Relaxed surfaces of Cd2Si2ZnGaSAs5 (P1)

Miller indices refer to the conventional cell with roughly a = 6.9 Å, b = 6.9 Å, c = 6.5 Å, alpha = 90.0°, beta = 90.0°, gamma = 120.0°. A slab's termination, or an adsorbate's site, needn't be the most stable one. Unless it was free, the lattice is the bulk crystal's, which may come from another functional.

A (010) slab (10 As, 4 Cd, 2 Ga, 2 S, 4 Si and 2 Zn atoms), relaxed in r2SCAN with the first 8 atoms held:
24
Lattice="6.6189 0 0 -0.0133 6.9368 0 0 0 24.4348" pbc="T T F"
S 2.652 2.383 11.082
Cd 0.073 2.255 11.171
Ga 3.153 4.633 11.199
As 5.678 4.758 11.209
Cd 3.215 1.102 13.238
As 2.314 5.602 13.229
Si 6.599 5.683 13.226
As 5.856 0.998 13.384
As 2.304 1.937 6.869
As 5.965 4.537 7.286
Cd 3.372 4.18 7.564
Si 0.316 2.464 7.749
As 5.667 0.994 9.018
Zn 3.13 1.178 9.065
Si 6.595 5.734 9.219
As 2.323 5.829 9.278
As 5.712 4.431 15.055
Si 6.571 2.202 15.307
Zn 3.223 4.608 15.28
As 2.301 2.363 15.396
Ga 3.543 0.833 16.733
Cd 0.271 6.074 16.757
S 2.724 5.758 17.289
As 5.781 1.418 17.376

A (010) slab (10 As, 4 Cd, 2 Ga, 2 S, 4 Si and 2 Zn atoms), relaxed in r2SCAN with the first 8 atoms held:
24
Lattice="6.6189 0 0 -0.0133 6.9368 0 0 0 24.671" pbc="T T F"
As 5.697 1.015 11.166
Zn 3.22 1.137 11.322
As 2.309 5.84 11.445
Si 6.595 5.753 11.369
S 2.652 2.383 13.226
Cd 0.073 2.255 13.315
Ga 3.153 4.633 13.342
As 5.678 4.758 13.352
S 2.714 5.845 7.014
As 5.778 1.478 7.184
Cd 0.308 6.133 7.728
Ga 3.544 0.834 7.784
As 2.304 2.206 9.298
Si 6.564 2.188 9.284
Cd 3.218 4.649 9.269
As 5.864 4.474 9.496
As 2.331 5.615 15.388
Si 6.603 5.659 15.367
As 5.829 0.973 15.521
Cd 3.154 1.164 15.511
Si 0.336 2.492 16.855
Zn 3.351 4.076 16.919
As 5.759 4.462 17.222
As 2.318 2.123 17.833

A (1-10) slab (10 As, 4 Cd, 2 Ga, 2 S, 4 Si and 2 Zn atoms), relaxed in r2SCAN with the first 8 atoms held:
24
Lattice="6.6189 0 0 0.0007 6.9456 0 0 0 24.4633" pbc="T T F"
As 5.844 1.077 11.046
Cd 3.203 1.153 11.209
As 2.311 5.662 11.245
Si 6.596 5.771 11.208
Cd 0.061 2.378 13.233
Zn 3.208 4.663 13.248
As 5.685 4.859 13.218
S 2.64 2.392 13.389
As 5.81 1.548 7.051
S 2.732 5.741 7.243
Zn 3.602 0.874 7.674
Cd 0.295 6.232 7.654
Si 6.575 2.298 9.108
As 2.308 2.371 9.067
Ga 3.158 4.623 9.196
As 5.695 4.532 9.377
As 2.297 5.898 15.119
Si 6.584 5.814 15.193
Ga 3.076 1.213 15.324
As 5.628 1.07 15.406
Si 0.205 2.596 16.659
Cd 3.379 4.366 16.871
As 5.956 4.675 17.191
As 2.265 2.099 17.458

A (100) slab (10 As, 4 Cd, 2 Ga, 2 S, 4 Si and 2 Zn atoms), relaxed in r2SCAN with the first 8 atoms held:
24
Lattice="6.6189 0 0 -0.0126 6.9774 0 0 0 24.4145" pbc="T T F"
As 5.684 2.412 11.04
As 2.302 4.572 11.117
Zn 3.207 2.339 11.224
Si 6.587 4.615 11.185
Cd 0.06 1.176 13.191
As 5.831 5.608 13.213
Cd 3.19 5.787 13.23
S 2.639 1.317 13.257
As 6.047 1.881 7.025
S 2.704 4.891 7.146
Cd 3.628 2.575 7.608
Cd 0.327 4.235 7.66
Si 6.587 1.167 9.168
Ga 3.135 5.818 9.181
As 2.316 1.102 9.341
As 5.681 5.903 9.384
Si 6.594 4.649 15.229
Ga 3.099 2.302 15.287
As 5.637 2.452 15.386
As 2.298 4.567 15.36
Si 0.18 0.858 16.572
Zn 3.377 6.152 16.729
As 5.751 5.843 17.113
As 2.296 1.219 17.321

A (110) slab (15 As, 6 Cd, 3 Ga, 3 S, 6 Si and 3 Zn atoms), relaxed in r2SCAN with the first 12 atoms held:
36
Lattice="6.6189 0 0 -0.0259 12.0568 0 0 0 22.6278" pbc="T T F"
Si 6.595 1.942 10.746
As 2.301 5.859 10.663
Si 6.586 5.93 10.7
Cd 0.047 9.997 10.679
S 2.626 10.152 10.666
As 2.309 1.979 10.855
As 5.684 3.947 11.671
Zn 3.206 3.975 11.867
Cd 3.189 7.964 11.89
Ga 3.127 12.042 11.893
As 5.678 0.088 11.964
As 5.83 7.8 11.965
As 2.393 11.95 6.848
S 2.789 4.179 7.041
As 2.365 8.025 7.151
Cd 0.421 3.984 7.737
Si 0.38 11.92 7.751
Si 0.256 8.115 7.887
As 5.638 10.055 8.117
Zn 3.033 10.093 8.346
Cd 3.124 1.955 8.356
Ga 3.079 6.016 8.371
As 5.838 1.756 8.478
As 5.678 6.171 8.483
S 2.619 4.076 14.169
Si 6.525 7.914 14.242
As 2.289 11.908 14.151
Si 6.538 11.984 14.224
Cd 6.573 3.883 14.281
As 2.261 7.945 14.404
Ga 3.601 6.027 14.759
Zn 3.497 9.942 14.751
Cd 3.715 1.886 14.981
As 5.825 9.951 15.258
As 5.812 6.115 15.573
As 6.15 1.684 15.699
